Relaxed structures from a DFT study of the reaction Si-O + NH3 → Si-NH2 + H-O of one molecule with one Si-O bond in amorphous MgSiO3

They can include metastable forms, forms that only their symmetry keeps from distorting, and reference structures, such as a clean host or a free molecule. Many lattices were held, and may come from another functional. Learned potentials proposed many of the starting structures, and made any amorphous part.

A cell of the film with the gas or its products, at a minimum along the reaction's path (3 H, 22 Mg, 1 N, 66 O and 22 Si atoms), relaxed in r2SCAN+rVV10:
114
Lattice="10.9945 -0.0301 -0.0708 -0.03 10.5955 -0.1813 -0.0711 -0.1812 11.2351" pbc="T T T"
O 2.846 8.145 -0.07
Mg 2.64 1.418 0.109
O 4.018 10.546 0.081
Si 1.145 4.513 0.236
H 6.225 7.211 0.21
O 4.272 3.871 0.45
Mg 6.899 1.433 0.524
Si 9.41 3.502 0.571
O 8.273 4.624 0.87
Si 3.474 9.293 0.927
O 10.353 9.482 0.98
O 10.854 4.057 1.098
O 9.019 2.026 1.226
O 2.088 5.399 1.299
O 8.262 7.199 1.311
O 6.967 10.283 1.352
Mg 4.17 5.715 1.621
O 6.088 5.68 1.726
O 4.776 8.651 1.714
O 3.187 2.003 1.915
Si 4.429 3.032 1.895
Si 7.697 5.854 1.886
O 5.919 2.384 2.032
Mg 8.605 8.98 1.959
O 2.398 9.83 2.032
Si 5.952 9.603 2.394
Mg 0.511 10.157 2.528
Si 9.52 1.53 2.815
Si 1.729 5.973 2.838
O 0.533 7.075 2.793
O 0.144 1.548 2.877
O 4.193 4.198 2.963
Mg 3.4 0.589 3.242
O 3.155 6.718 3.244
O 9.074 0.042 3.259
O 6.843 8.781 3.447
O 7.895 5.408 3.462
O 5.28 0.158 3.562
Mg 5.916 4.771 3.577
Mg 6.812 1.669 3.747
O 8.694 2.599 3.674
Mg 1.2 2.848 3.849
O 1.392 4.752 3.779
O 9.185 7.937 3.846
Si 10.746 7.62 4.05
O 0.42 9.2 4.324
O 5.462 6.365 4.549
Mg 7.311 7.146 4.523
O 2.512 1.613 4.602
Si 3.966 6.932 4.766
Mg 8.472 9.659 4.82
O 6.337 3.304 4.854
Mg 8.489 4.076 4.916
O 4.054 8.47 5.24
Mg 5.535 9.855 5.228
O 0.03 6.661 5.364
O 7.396 0.697 5.498
O 0.419 3.325 5.68
Mg 1.287 5.157 5.756
O 3.118 6.047 5.845
Si 0.217 9.746 5.948
O 10.891 0.735 5.98
Si 3.203 1.651 6.046
O 7.063 8.627 5.962
O 8.101 5.92 6.161
O 4.154 0.418 6.271
O 3.995 3.098 6.251
Si 5.608 3.26 6.294
O 9.812 9.013 6.282
O 8.623 2.975 6.602
Si 0.443 2.127 6.749
Mg 9.76 7.085 6.731
Si 7.732 1.627 6.804
O 1.49 9.393 6.76
O 5.74 4.748 6.93
Mg 3.372 9.329 6.966
O 2.046 1.821 7.208
O 6.247 2.169 7.286
Si 7.05 5.634 7.38
Mg 3.778 5.244 7.499
Si 6.596 8.514 7.501
O 6.202 6.958 7.794
O 5.346 9.454 7.782
O 1.85 4.65 7.851
O 8.363 0.751 8.007
O 10.529 5.766 7.954
O 10.894 2.484 8.145
Mg 9.448 3.908 8.27
O 7.848 8.819 8.533
O 7.812 4.972 8.617
Si 0.981 5.721 8.732
Mg 2.442 3.004 8.834
O 2.04 6.974 8.762
O 3.033 9.405 8.964
O 4.167 4.237 9.141
Si 8.042 10.354 9.081
Mg 4.756 -0.129 9.627
Si 2.1 8.336 9.679
O 3.887 1.786 9.796
Mg 10.678 1.667 9.864
O 0.51 8.65 9.944
H 5.402 6.846 9.976
O 9.514 -0.166 10.07
O 6.784 0.203 10.092
H 6.95 7.339 10.062
Si 4.73 3.148 10.19
O 9.386 3.115 10.216
O 0.686 5.358 10.291
O 6.301 2.951 10.435
Mg 7.122 4.721 10.401
N 6.273 6.702 10.487
O 1.607 3.011 10.702
Si 10.755 9.758 10.761
O 0.777 0.485 11.02

A cell of the film with the gas or its products, at a minimum along the reaction's path (3 H, 22 Mg, 1 N, 66 O and 22 Si atoms), relaxed in r2SCAN+rVV10:
114
Lattice="10.9945 -0.0301 -0.0708 -0.03 10.5955 -0.1813 -0.0711 -0.1812 11.2351" pbc="T T T"
O 2.747 8.188 -0.078
Mg 2.562 1.458 0.096
Si 1.073 4.551 0.219
O 3.982 -0.005 0.257
O 4.22 3.887 0.423
Mg 6.758 1.388 0.495
Si 9.378 3.428 0.643
H 9.324 7.051 0.76
Si 3.397 9.329 0.907
O 8.172 4.421 0.992
O 10.267 9.495 0.96
O 10.809 4.063 1.1
O 9.068 1.914 1.213
O 2.011 5.449 1.278
O 6.922 10.294 1.345
O 8.762 7.087 1.546
Mg 4.06 5.768 1.553
Si 7.533 5.884 1.563
O 4.69 8.681 1.683
O 5.919 5.899 1.761
O 3.08 2.051 1.922
Si 4.344 3.062 1.877
O 5.8 2.347 2.011
O 2.327 9.866 2.015
Mg 8.545 9.046 2.054
Si 5.897 9.575 2.362
Mg 0.456 10.16 2.541
Si 9.492 1.507 2.834
Si 1.667 6.002 2.836
O 0.464 7.098 2.791
O 0.114 1.55 2.924
O 4.126 4.247 2.922
Mg 3.379 0.595 3.215
O 3.079 6.756 3.249
O 9.079 0.023 3.323
O 7.761 5.487 3.281
O 6.858 8.67 3.269
Mg 5.839 4.894 3.505
O 5.258 0.104 3.581
O 8.599 2.584 3.603
Mg 6.727 1.691 3.715
Mg 1.227 2.851 3.821
O 1.343 4.766 3.759
O 9.145 7.963 3.955
Si 10.707 7.633 4.071
O 0.395 9.203 4.338
Mg 7.268 7.125 4.441
O 2.498 1.581 4.605
O 5.389 6.418 4.58
Mg 8.355 4.143 4.731
O 6.263 3.373 4.778
Si 3.896 6.979 4.77
Mg 8.442 9.669 4.895
O 3.971 8.524 5.224
Mg 5.465 9.894 5.292
O 0.015 6.673 5.374
O 7.317 0.698 5.481
O 0.438 3.336 5.668
Mg 1.266 5.171 5.74
O 3.054 6.099 5.863
O 6.979 8.618 5.925
O 10.863 0.748 5.961
Si 0.186 9.762 5.955
Si 3.172 1.663 6.055
O 8.038 5.934 6.083
O 3.933 3.128 6.204
Si 5.538 3.339 6.222
O 4.13 0.452 6.344
O 9.781 9.051 6.321
O 8.624 2.976 6.421
Si 7.688 1.688 6.736
Si 0.423 2.132 6.724
Mg 9.686 7.11 6.679
O 1.45 9.416 6.779
O 5.644 4.828 6.863
Mg 3.322 9.339 6.975
O 2.01 1.833 7.213
O 6.223 2.276 7.215
Si 7.009 5.625 7.321
Mg 3.725 5.309 7.527
Si 6.569 8.5 7.495
O 5.289 9.406 7.77
O 1.788 4.684 7.872
O 10.463 5.801 7.923
O 6.276 6.949 7.897
O 8.294 0.862 7.997
Mg 9.479 3.95 7.988
O 10.835 2.502 8.108
O 7.794 4.795 8.424
O 7.853 8.89 8.444
Si 0.904 5.757 8.729
Mg 2.399 3.029 8.82
O 1.952 7.014 8.764
O 2.962 9.442 8.965
Si 7.981 10.406 9.03
O 4.133 4.227 9.106
Mg 4.686 -0.124 9.603
Si 2.015 8.381 9.67
Mg 10.572 1.708 9.827
O 3.792 1.798 9.78
O 0.424 8.705 9.935
O 9.443 -0.107 10.043
O 6.708 0.171 10.056
Si 4.669 3.144 10.17
Mg 7.431 4.271 10.216
O 9.268 3.141 10.253
O 0.568 5.408 10.292
O 6.214 2.812 10.417
H 7.75 6.791 10.443
O 1.544 3.067 10.672
Si 10.672 9.819 10.749
N 7.116 6.166 10.949
H 6.205 6.61 10.858
O 0.688 0.547 11.016

A cell of the film after the reaction (3 H, 22 Mg, 1 N, 66 O and 22 Si atoms), relaxed in r2SCAN+rVV10:
114
Lattice="10.9945 -0.0301 -0.0708 -0.03 10.5955 -0.1813 -0.0711 -0.1812 11.2351" pbc="T T T"
O 2.793 8.162 -0.082
Mg 2.577 1.45 0.082
O 3.964 10.574 0.055
Si 1.06 4.551 0.214
O 4.2 3.865 0.419
Mg 6.753 1.417 0.473
Si 9.363 3.444 0.636
Si 3.416 9.322 0.905
O 10.284 9.53 0.896
O 8.152 4.426 0.992
O 10.799 4.062 1.097
O 9.056 1.92 1.196
O 1.999 5.444 1.278
O 6.884 10.321 1.333
Mg 4.037 5.736 1.524
Si 7.496 5.896 1.545
O 8.638 7.132 1.626
O 5.885 5.872 1.742
O 4.703 8.694 1.716
Mg 8.506 9.158 1.801
O 3.083 2.017 1.916
Si 4.331 3.043 1.877
O 5.798 2.351 2.004
O 2.323 9.852 1.996
Si 5.901 9.593 2.395
H 9.031 7.11 2.536
Mg 0.435 10.154 2.51
Si 9.489 1.493 2.809
Si 1.677 5.995 2.837
O 0.49 7.111 2.821
O 0.109 1.555 2.902
O 4.099 4.227 2.919
Mg 3.355 0.574 3.231
O 3.089 6.746 3.243
O 9.115 -0.022 3.25
O 7.733 5.451 3.289
O 6.918 8.732 3.294
Mg 5.814 4.882 3.494
O 5.249 0.118 3.601
O 8.583 2.539 3.604
Mg 6.7 1.696 3.712
Mg 1.202 2.854 3.819
O 1.338 4.767 3.763
O 9.206 7.835 3.974
Si 10.795 7.647 4.131
O 0.409 9.238 4.341
Mg 7.251 7.105 4.444
O 2.47 1.585 4.601
O 5.39 6.42 4.564
Mg 8.324 4.114 4.721
O 6.242 3.367 4.774
Si 3.9 6.981 4.763
Mg 8.406 9.622 4.786
O 3.967 8.529 5.214
Mg 5.469 9.913 5.335
O 0.124 6.718 5.444
O 7.316 0.681 5.456
O 0.416 3.352 5.66
Mg 1.3 5.157 5.752
O 3.076 6.1 5.865
O 6.99 8.592 5.904
O 10.825 0.778 5.956
Si 0.158 9.8 5.958
Si 3.143 1.669 6.05
O 8.033 5.932 6.088
O 3.916 3.125 6.2
Si 5.521 3.333 6.222
O 4.094 0.453 6.338
O 9.754 9.057 6.264
O 8.604 2.975 6.413
Si 7.681 1.673 6.712
Si 0.397 2.155 6.723
Mg 9.689 7.115 6.67
O 1.414 9.467 6.803
O 5.634 4.821 6.864
Mg 3.295 9.342 6.952
O 1.983 1.845 7.209
O 6.21 2.253 7.194
Si 6.994 5.628 7.319
Si 6.582 8.498 7.472
Mg 3.722 5.352 7.555
O 5.326 9.448 7.713
O 1.783 4.678 7.851
O 10.457 5.808 7.927
O 6.246 6.955 7.882
O 8.29 0.851 7.969
Mg 9.455 3.965 7.984
O 10.813 2.527 8.105
O 7.774 4.806 8.429
O 7.864 8.876 8.428
Si 0.904 5.751 8.718
Mg 2.394 3.034 8.812
O 1.993 6.98 8.754
O 3.023 9.389 8.941
Si 8 10.397 9.003
O 4.121 4.239 9.114
Mg 4.708 -0.128 9.579
Si 2.066 8.348 9.661
Mg 10.583 1.735 9.829
O 3.798 1.795 9.762
O 0.479 8.691 9.903
O 9.476 -0.114 9.989
O 6.738 0.166 10.051
Si 4.663 3.146 10.164
O 9.256 3.154 10.247
Mg 7.426 4.303 10.225
O 0.583 5.405 10.28
O 6.212 2.83 10.407
H 7.894 6.782 10.545
O 1.535 3.064 10.669
Si 10.713 9.815 10.684
H 6.292 6.712 10.819
O 0.721 0.546 10.955
N 7.162 6.208 10.97

A cell of the film with the gas or its products, at a minimum along the reaction's path (3 H, 22 Mg, 1 N, 66 O and 22 Si atoms), relaxed in r2SCAN+rVV10:
114
Lattice="11.1061 0.2487 0.2754 0.2443 10.8023 -0.1162 0.2695 -0.1148 10.902" pbc="T T T"
Si 4.927 7.389 0.18
O 5.685 8.794 0.316
O 4.826 3.067 0.463
O 10.108 6.867 0.461
Mg 8.588 8.504 0.53
O 5.788 6.112 0.583
Si 3.813 1.815 0.696
O 4.602 0.447 0.755
O 9.298 1.549 0.768
O 9.202 4.362 0.803
O 1.393 6.787 0.955
Mg 3.787 9.675 1.138
Mg 7.811 2.93 1.291
O 3.725 7.627 1.269
H 10.947 9.82 1.445
Si 9.442 5.759 1.492
O 8.04 6.587 1.613
Mg 6.48 10.596 1.56
O 3.341 5.056 1.766
Si 2.695 6.467 1.888
Si 6.595 5.922 1.983
O 3.188 2.239 2.166
O 6.6 4.377 2.332
O 6.843 1.511 2.414
Mg 10.335 1.462 2.384
Mg 4.606 3.83 2.438
O 7.673 9.1 2.383
H 0.905 9.953 2.402
N 11.018 10.205 2.396
O 2.637 10.561 2.427
O 10.124 5.711 2.942
O 5.204 9.557 3.018
H 10.505 9.569 3.007
Si 2.254 1.262 3.168
O 6.071 6.932 3.186
O 0.71 1.745 3.287
Si 6.466 8.589 3.341
O 2.394 6.851 3.422
O 9.019 2.228 3.678
Si 7.488 1.728 3.858
Mg 3.573 9.975 4.221
O 10.055 8.022 4.285
O 4.502 4.312 4.379
Si 9.804 6.416 4.391
Mg 0.995 7.758 4.38
O 3.035 1.171 4.587
O 6.53 2.69 4.742
O 7.535 0.398 4.842
Mg 3.031 5.525 4.874
O 6.986 8.517 4.892
O 1.66 9.556 4.9
Mg 8.843 9.416 4.989
Mg 10.412 1.971 5.134
O 8.489 5.832 5.081
O 11.161 6.058 5.26
Mg 6.666 6.536 5.387
O 10.307 10.733 5.395
Si 5.478 3.667 5.467
O 1.871 3.963 5.46
O 4.308 8.931 5.689
Si 0.42 4.496 5.87
Si 0.621 10.275 5.899
O 2.01 7.118 5.975
Mg 2.437 2.181 6.126
O 10.308 3.713 6.083
O 6.396 4.705 6.307
O 4.399 6.449 6.344
O 0.68 1.073 6.388
Si 3.44 7.776 6.403
Si 7.512 0.724 6.498
Mg 8.385 4.205 6.528
O 4.535 2.827 6.568
Mg 6.13 9.18 6.632
O 5.853 0.621 6.764
O 8.287 2.071 6.854
O 8.096 10.025 6.943
O 6.916 7.261 7.311
O 0.595 5.099 7.431
Mg 0.561 7.225 7.386
O 9.678 7.628 7.412
Si 4.876 1.594 7.608
O 11.494 9.63 7.553
O 3.36 1.005 7.858
Mg 5.525 5.845 7.88
O 3.039 8.374 7.868
Si 8.34 7.031 8.13
Mg 9.574 9.489 8.164
Mg 10.564 1.629 8.3
O 1.939 2.978 8.334
O 8.466 5.416 8.342
O 5.353 9.495 8.474
Si 0.737 4.04 8.692
Si 2.287 1.504 9.037
O 5.552 1.908 9.013
O 9.231 0.51 9.092
O 0.993 0.604 9.133
O 10.511 3.415 9.055
Si 4.055 8.735 9.066
O 5.381 4.505 9.155
O 0.961 7.447 9.305
O 8.225 8.05 9.448
Mg 1.196 9.444 9.362
O 4.627 7.207 9.544
Mg 6.837 9.5 9.681
Mg 8.912 4.187 9.791
Si 5.897 3.254 9.931
O 1.066 4.901 10.005
O 3.141 9.416 10.195
O 7.435 3.139 10.351
O 2.927 1.75 10.478
Si 0.826 6.434 10.516
Si 9.239 0.205 10.682
O 10.459 9.672 10.675
O 8.015 10.371 10.928

A cell of the film after the reaction (3 H, 22 Mg, 1 N, 66 O and 22 Si atoms), relaxed in r2SCAN+rVV10:
114
Lattice="11.1061 0.2487 0.2754 0.2443 10.8023 -0.1162 0.2695 -0.1148 10.902" pbc="T T T"
Si 4.994 7.429 0.245
O 8.056 10.279 0.157
N 10.914 10.372 0.164
H 0.231 0.032 0.318
O 10.128 6.572 0.448
O 5.798 8.813 0.407
O 4.885 3.027 0.462
O 5.84 6.129 0.613
O 9.124 1.738 0.743
Si 3.835 1.8 0.69
O 4.621 0.436 0.812
Mg 8.428 8.376 0.912
O 1.358 6.854 1.008
H 10.74 9.782 1.003
O 9.299 4.202 1.161
Mg 3.729 9.698 1.22
Mg 7.505 2.912 1.277
O 3.742 7.64 1.283
Mg 6.473 10.527 1.577
O 3.305 5.075 1.7
Si 9.491 5.705 1.677
O 8.062 6.488 1.789
Si 2.692 6.493 1.904
O 3.135 2.282 2.104
Si 6.549 5.895 2.056
O 9.935 8.928 2.125
Mg 10.18 2.601 2.152
H 10.717 8.377 2.249
O 2.466 10.635 2.314
O 6.78 1.464 2.438
O 6.5 4.342 2.366
Mg 4.495 3.848 2.48
O 7.474 9.125 2.638
Si 2.102 1.318 3.041
O 0.579 1.917 3.079
O 10.204 5.772 3.108
O 4.982 9.5 3.056
O 5.949 6.905 3.191
O 2.391 6.82 3.454
Si 6.219 8.549 3.503
O 8.926 2.396 3.674
Si 7.443 1.77 3.862
Mg 9.124 9.574 3.919
Mg 3.446 10.057 4.212
O 4.493 4.391 4.415
Mg 1.007 7.73 4.449
O 2.857 1.238 4.479
Si 9.813 6.425 4.589
O 10.072 8.004 4.578
O 7.584 0.396 4.78
O 6.469 2.696 4.755
O 1.626 9.545 4.772
Mg 3.046 5.593 4.968
O 6.718 8.444 5.027
Mg 10.357 1.973 5.052
O 8.493 5.778 5.197
O 10.292 10.747 5.23
O 11.179 6.053 5.434
Si 5.465 3.715 5.492
O 1.903 3.982 5.497
Mg 6.726 6.565 5.623
O 4.19 9.126 5.784
Si 0.6 10.28 5.755
Si 0.45 4.451 5.959
Mg 2.448 2.183 6.095
O 10.344 3.666 6.149
O 2.052 7.158 6.058
O 0.658 1.061 6.293
Si 7.552 0.669 6.447
O 6.385 4.696 6.392
O 4.471 6.604 6.424
Si 3.45 7.888 6.48
O 4.504 2.853 6.55
Mg 8.404 4.165 6.633
O 5.871 0.676 6.654
Mg 6.106 9.284 6.68
O 8.36 2.003 6.827
O 0.427 9.353 7.121
O 7.988 10.062 7.093
Mg 0.536 7.163 7.419
O 0.634 5.046 7.518
O 6.993 7.191 7.537
Si 4.946 1.628 7.559
O 9.693 7.592 7.666
O 3.469 0.971 7.826
Mg 9.641 9.534 7.836
Mg 5.493 5.916 7.998
O 3.077 8.444 7.985
Mg 10.624 1.603 8.275
O 2.047 2.96 8.292
O 8.589 5.289 8.439
Si 8.396 6.918 8.377
O 5.481 9.533 8.564
Si 0.871 4 8.763
O 5.66 1.981 8.943
O 1.115 0.57 8.97
Si 2.393 1.478 8.973
Si 4.17 8.797 9.138
O 9.412 0.348 9.165
O 10.667 3.342 9.238
O 5.203 4.535 9.197
Mg 1.415 9.406 9.234
O 0.905 7.442 9.356
O 4.714 7.264 9.602
Mg 7.066 9.361 9.7
O 8.225 7.747 9.792
Si 5.874 3.323 9.908
Mg 9.073 4.154 9.957
O 1.277 4.886 10.04
O 3.243 9.467 10.25
O 7.418 3.336 10.345
O 2.987 1.728 10.432
Si 0.85 6.387 10.547
Si 9.416 0.26 10.789

A cell of the film with the gas or its products, at a minimum along the reaction's path (3 H, 22 Mg, 1 N, 66 O and 22 Si atoms), relaxed in r2SCAN+rVV10:
114
Lattice="10.9693 -0.3859 0.3161 -0.3975 10.651 0.1756 0.3223 0.1796 11.1944" pbc="T T T"
Mg 7.695 1.597 0.265
O 1.831 10.052 0.428
Mg 0.766 8.461 0.481
O 9.374 5.866 0.62
Mg 5.135 6.954 0.636
O 1.113 1.908 0.826
O 1.377 6.653 0.836
O 9.437 0.855 0.999
O 3.924 8.497 1.085
O 8.052 3.591 1.163
Si 1.732 3.423 1.288
O 6.873 8.611 1.441
Mg 4.536 1.975 1.518
O 6.424 1.507 1.776
O 10.36 8.774 1.915
Mg 8.701 9.723 2.041
Mg 1.813 0.265 2.059
O 3.139 3.337 2.076
Mg 10.582 5.338 2.226
O 0.665 4.083 2.317
O 4.759 6.392 2.555
O 3.622 0.654 2.702
Si 7.836 3.766 2.823
Mg 3.179 7.855 2.875
O 1.508 9.014 2.959
O 6.36 4.385 3.068
Si -0.05 8.63 3.078
Si 6.94 1.001 3.206
Mg 6.254 8.622 3.278
O 8.954 4.721 3.399
O 7.379 10.287 3.398
O 0.506 1.232 3.464
O 10.489 6.724 3.56
O 7.899 2.315 3.671
Mg 3.365 4.695 3.654
Si 5.782 5.812 3.683
O 4.462 9.078 3.847
Si 4.368 -0.054 3.945
Mg 0.826 3.07 4.008
O 6.965 6.889 3.993
O 2.445 6.392 4.073
O 5.714 0.86 4.258
O 9.901 9.19 4.269
Mg 8.866 6.427 4.559
Si 10.685 -0.075 4.833
O 2.582 3.348 4.856
O 4.897 5.358 4.964
Si 1.759 6.767 5.472
O 0.815 8.015 5.47
O 3.054 10.579 5.457
O 9.324 0.369 5.59
Mg 8.566 2.126 5.561
O 10.317 2.988 5.577
H 7.09 5.245 5.88
O 0.355 10.561 5.883
O 0.899 5.384 5.984
O 8.864 7.782 6.227
Si 2.244 0.164 6.298
O 4.721 2.58 6.343
Si 3.129 2.978 6.336
O 9.244 5.24 6.358
H 6.456 6.669 6.394
Si 10.475 4.231 6.551
N 7.052 5.889 6.666
O 2.254 1.687 6.826
O 2.754 6.836 6.808
Mg 4.41 5.657 6.908
Mg 8.399 9.534 6.91
O 7.293 2.331 6.98
Mg 0.022 8.741 7.03
O 3.05 4.214 7.36
H 6.618 5.327 7.436
Si 8.747 6.605 7.355
Si 5.833 2.79 7.501
O 1.871 9.735 7.688
Mg 1.628 5.331 7.876
O 5.117 7.439 7.966
O 6.794 9.617 8.003
O 10.633 3.722 8.127
Mg 3.279 8.276 8.126
O 5.67 4.274 8.189
O 10.187 6.662 8.194
O 9.75 9.623 8.359
O 7.75 7.2 8.57
Si 6.414 8.149 8.628
Mg 7.396 0.8 8.668
O 5.618 1.665 8.721
Si 9.746 3.269 9.449
O 3.091 1.727 9.482
O 8.664 2.108 9.452
O 1.623 6.345 9.486
Mg 1.894 10.642 9.536
O 3.521 9.33 9.73
O 0.345 0.652 9.921
O 8.978 4.644 9.887
O 0.303 8.805 9.871
Si 10.119 9.53 9.906
Si 4.564 1.802 10.009
Mg 5.431 4.788 10.136
Mg 10.638 6.516 10.064
O 6.266 8.323 10.27
O 7.379 0.166 10.547
O 10.855 2.871 10.575
O 4.082 6.149 10.692
O 8.874 9.115 10.834
O 5.102 3.052 10.892
Si 2.47 5.998 10.852
O 4.854 0.605 11.131
O 2.183 4.414 11.107
Si 7.27 9.312 11.125
O 6.904 5.688 11.219
Si 3.698 9.787 11.274
Si 11.074 1.462 11.367
Si 8.414 5.156 11.367

A cell of the film with the gas or its products, at a minimum along the reaction's path (3 H, 22 Mg, 1 N, 66 O and 22 Si atoms), relaxed in r2SCAN+rVV10:
114
Lattice="10.9693 -0.3859 0.3161 -0.3975 10.651 0.1756 0.3223 0.1796 11.1944" pbc="T T T"
O 1.831 10.101 0.473
Mg 5.136 6.981 0.553
Mg 0.755 8.522 0.595
O 9.4 5.897 0.673
O 1.378 6.689 0.816
O 1.05 1.926 0.855
O 9.376 0.852 0.976
O 8.079 3.597 1.149
O 3.924 8.508 1.076
Si 1.706 3.427 1.283
O 6.847 8.636 1.376
Mg 4.551 1.969 1.546
O 6.441 1.464 1.78
O 3.121 3.311 2.045
O 10.299 8.797 2.014
Mg 8.634 9.716 1.972
Mg 1.81 0.301 2.099
Mg 10.57 5.369 2.279
O 0.7 4.136 2.355
O 4.712 6.42 2.4
O 3.624 0.659 2.742
Si 7.815 3.748 2.8
Mg 3.157 7.852 2.833
O 1.475 9.004 2.939
O 6.325 4.351 2.988
Si 6.966 0.965 3.205
Si -0.085 8.646 3.178
Mg 6.197 8.597 3.206
O 8.911 4.71 3.421
O 7.386 10.237 3.409
O 0.522 1.294 3.478
Si 5.675 5.776 3.533
Mg 3.18 4.717 3.566
O 10.401 6.746 3.627
O 7.902 2.301 3.661
O 4.43 9.061 3.848
O 6.86 6.847 3.908
Si 4.388 -0.059 3.966
O 2.294 6.443 4.024
Mg 0.766 3.131 4.054
O 5.747 0.832 4.264
O 9.952 9.232 4.42
Mg 8.721 6.402 4.526
O 4.663 5.345 4.702
Si 10.752 0 4.885
O 2.535 3.384 4.871
Si 1.664 6.856 5.437
O 0.726 8.118 5.45
O 3.118 10.614 5.508
O 9.388 0.442 5.631
Mg 8.536 2.142 5.562
O 10.228 3.114 5.582
O 0.847 0.075 5.765
H 6.571 4.777 5.795
O 0.783 5.505 6.024
H 6.854 6.404 6.001
O 8.729 7.69 6.199
O 4.821 2.689 6.321
Si 3.234 3.102 6.311
Si 2.345 0.304 6.354
N 6.468 5.567 6.426
Si 10.4 4.285 6.636
O 9.082 5.24 6.642
Mg 4.452 5.884 6.661
O 2.695 6.97 6.738
Mg 8.454 9.527 6.811
O 2.412 1.808 6.905
O 7.303 2.167 7.005
Mg 0.233 8.893 7.116
O 3.182 4.384 7.276
H 6.861 5.322 7.326
Si 8.947 6.703 7.457
Si 5.881 2.732 7.565
O 1.928 9.852 7.733
Mg 1.719 5.411 7.833
O 5.075 7.512 7.91
O 6.908 9.542 7.958
Mg 3.292 8.336 8.147
O 10.666 3.718 8.162
O 10.334 6.845 8.258
O 9.785 9.609 8.343
O 5.865 4.086 8.405
O 7.665 6.973 8.43
Si 6.434 8.09 8.531
Mg 7.434 0.777 8.601
O 5.575 1.516 8.694
O 8.636 2.169 9.461
Si 9.746 3.302 9.477
O 1.676 6.374 9.468
O 3.113 1.796 9.602
Mg 1.907 10.716 9.607
O 3.504 9.365 9.759
O 0.325 0.685 9.918
O 9.061 4.725 9.902
O 0.348 8.856 9.929
Si 10.142 9.54 9.903
Si 4.622 1.792 10.037
Mg 5.489 4.753 10.17
Mg 10.741 6.543 10.154
O 6.324 8.27 10.182
O 7.397 0.149 10.47
O 10.836 2.89 10.61
O 4.103 6.124 10.685
O 8.887 9.085 10.802
O 5.232 3.002 10.934
Si 2.493 6.014 10.851
Si 7.275 9.297 11.048
O 2.149 4.442 11.117
O 4.884 0.595 11.171
O 6.944 5.719 11.237
Si 3.69 9.813 11.298
Si 11.026 1.476 11.382
Mg 7.944 1.791 11.409
Si 8.449 5.187 11.383

A cell of the film with the gas or its products, at a minimum along the reaction's path (3 H, 22 Mg, 1 N, 66 O and 22 Si atoms), relaxed in r2SCAN+rVV10:
114
Lattice="10.9693 -0.3859 0.3161 -0.3975 10.651 0.1756 0.3223 0.1796 11.1944" pbc="T T T"
O 1.796 9.98 0.426
Mg 0.647 8.441 0.504
Mg 5.128 6.949 0.594
O 9.291 5.976 0.681
O 1.099 1.904 0.811
O 1.304 6.635 0.792
O 9.415 0.92 0.93
O 8.015 3.599 1.107
O 3.896 8.443 1.084
Si 1.755 3.407 1.272
O 6.822 8.635 1.383
Mg 4.521 1.918 1.515
O 6.423 1.487 1.749
Mg 8.667 9.77 1.939
Mg 1.74 0.218 2.041
O 3.173 3.337 2.04
O 10.394 8.942 2.021
Mg 10.626 5.325 2.159
O 0.696 4.074 2.302
O 4.851 6.444 2.57
O 3.571 0.636 2.695
Si 7.852 3.721 2.778
Mg 3.187 7.86 2.884
O 1.518 9.007 3.025
O 6.417 4.403 3.072
Si 6.94 0.97 3.174
Si -0.045 8.648 3.155
Mg 6.212 8.585 3.21
O 9.032 4.635 3.281
O 7.379 10.254 3.365
O 0.401 1.188 3.467
O 10.49 6.735 3.457
O 7.903 2.28 3.641
Mg 3.345 4.671 3.666
Si 5.809 5.798 3.725
O 4.455 9.085 3.842
Si 4.349 -0.051 3.932
Mg 0.746 3.035 3.975
O 2.461 6.403 4.056
O 6.989 6.892 4.055
O 5.706 0.857 4.217
Mg 8.89 6.258 4.384
O 9.895 9.095 4.435
O 2.52 3.298 4.792
Si 10.642 -0.108 4.889
O 4.904 5.327 4.969
O 10.237 3.004 5.536
Si 1.762 6.768 5.455
O 0.762 7.985 5.474
O 3.061 10.601 5.463
Mg 8.5 2.091 5.574
H 7.551 7.526 5.626
O 9.286 0.332 5.666
O 0.916 5.366 5.922
O 0.371 10.575 5.904
O 9.328 5.412 6.101
O 8.413 7.688 6.087
Si 2.256 0.205 6.301
O 4.662 2.54 6.271
Si 3.086 2.991 6.278
Si 10.433 4.303 6.436
O 2.226 1.717 6.841
O 2.754 6.861 6.791
Mg 4.576 5.646 6.928
O 7.202 2.359 6.986
Mg 8.358 9.504 7.027
Mg 0.19 8.766 7.126
H 7.577 4.437 7.225
O 3.029 4.246 7.257
Si 8.681 6.544 7.395
Si 5.701 2.755 7.493
N 7.463 5.39 7.537
O 1.911 9.76 7.684
Mg 1.638 5.345 7.811
O 5.16 7.467 7.905
O 6.661 9.783 7.943
O 10.529 3.816 8.03
O 10.162 6.752 8.087
Mg 3.342 8.3 8.057
O 5.408 4.158 8.254
O 9.795 9.636 8.341
H 6.898 5.406 8.365
O 7.857 7.61 8.456
Mg 7.362 0.91 8.627
Si 6.385 8.285 8.558
O 5.522 1.582 8.677
O 8.569 2.276 9.439
Si 9.745 3.343 9.4
O 3.044 1.699 9.54
O 1.535 6.287 9.456
Mg 1.885 10.606 9.553
O 3.485 9.265 9.723
O 0.353 0.619 9.923
O 9.15 4.766 9.947
O 0.25 8.76 9.858
Si 10.103 9.524 9.899
Si 4.538 1.735 10.01
Mg 10.558 6.469 10.005
Mg 5.303 4.713 10.166
O 6.228 8.384 10.214
O 10.899 2.837 10.436
O 7.393 0.221 10.488
O 4.027 6.151 10.674
Si 2.412 5.986 10.813
O 5.118 2.961 10.904
O 8.858 9.169 10.854
O 4.835 0.522 11.118
O 2.176 4.397 11.089
O 6.876 5.675 11.12
Si 7.232 9.36 11.076
Si 11.079 1.477 11.315
Si 3.659 9.717 11.267
Mg 7.982 1.843 11.41
Si 8.399 5.204 11.373
